Relaxed structures from a DFT study of these cases:
- solid Cu(C7H12NS2)2 (C7H12NS2 has SMILES S=C([S-])N1CCCCCC1); molecular crystal, 2 formula units per primitive cell
- gaseous Cu(C7H12NS2)2 (C7H12NS2 has SMILES S=C([S-])N1CCCCCC1); 2 formula units per primitive cell

They can include metastable forms, forms that only their symmetry keeps from distorting, and reference structures, such as a clean host or a free molecule. Many lattices were held, and may come from another functional.

The crystal (Cu(C7H12NS2)2, net moment 2 μB), relaxed in rev-vdW-DF2 with the lattice free:
{"group": "P2_1/c", "cell": {"a": 6.579, "b": 8.758, "c": 14.752, "beta": 100.12}, "sites": [["C", "4e", 0.0265, 0.1763, 0.2694], ["C", "4e", 0.0562, 0.094, 0.3633], ["C", "4e", 0.1303, 0.5012, 0.1184], ["C", "4e", 0.2866, 0.6487, 0.3476], ["C", "4e", 0.2929, 0.5974, 0.0813], ["C", "4e", 0.3053, 0.701, 0.7094], ["C", "4e", 0.4261, 0.6977, 0.1532], ["Cu", "2b", 0.5, 0, 0], ["H", "4e", 0.0749, 0.0891, 0.5679], ["H", "4e", 0.0878, 0.1081, 0.2177], ["H", "4e", 0.0976, 0.1789, 0.419], ["H", "4e", 0.1102, 0.214, 0.7766], ["H", "4e", 0.1912, 0.6303, 0.6641], ["H", "4e", 0.1918, 0.0185, 0.3671], ["H", "4e", 0.2033, 0.0599, 0.6813], ["H", "4e", 0.2145, 0.6704, 0.0245], ["H", "4e", 0.3962, 0.5203, 0.0513], ["H", "4e", 0.4112, 0.6238, 0.7542], ["H", "4e", 0.4682, 0.1259, 0.2981], ["H", "4e", 0.4753, 0.2271, 0.8811], ["N", "4e", 0.1909, 0.7086, 0.2683], ["S", "4e", 0.1668, 0.5342, 0.4182], ["S", "4e", 0.4544, 0.1767, 0.1104]]}

A free molecule (14 C, 1 Cu, 24 H, 2 N and 4 S atoms, net moment 1 μB), relaxed in rev-vdW-DF2:
45
pbc="F F F"
H -2.118 -4.219 0.178
H -2.114 -5.285 1.603
H 0.026 -4.457 3.134
H -0.404 -2.824 3.679
H 2.118 4.219 -0.178
H 2.114 5.285 -1.603
H -0.026 4.457 -3.134
H 0.404 2.824 -3.679
H -3.804 -2.733 1.343
H -4.412 -4.324 0.872
H -2.074 -5.387 3.921
H -1.483 -4.299 5.171
H 3.804 2.733 -1.343
H 4.412 4.324 -0.872
H 2.074 5.387 -3.921
H 1.483 4.299 -5.171
H -5.183 -3.634 3.153
H -4.314 -5.171 3.151
H -3.056 -2.486 3.976
H -3.743 -3.685 5.077
H 5.183 3.634 -3.153
H 4.314 5.171 -3.151
H 3.056 2.486 -3.976
H 3.743 3.685 -5.077
S -1.426 -1.802 -0.279
S 0.289 -1.202 1.958
S 1.426 1.802 0.279
S -0.289 1.202 -1.958
C -0.87 -2.274 1.278
C 0.87 2.274 -1.278
N -1.305 -3.382 1.902
N 1.305 3.382 -1.902
C -2.298 -4.253 1.262
C -0.814 -3.744 3.236
C 2.298 4.253 -1.262
C 0.814 3.744 -3.236
C -3.732 -3.81 1.573
C -1.899 -4.321 4.15
C 3.732 3.81 -1.573
C 1.899 4.321 -4.15
C -4.185 -4.081 3.01
C -3.238 -3.569 4.105
C 4.185 4.081 -3.01
C 3.238 3.569 -4.105
Cu 0 0 0
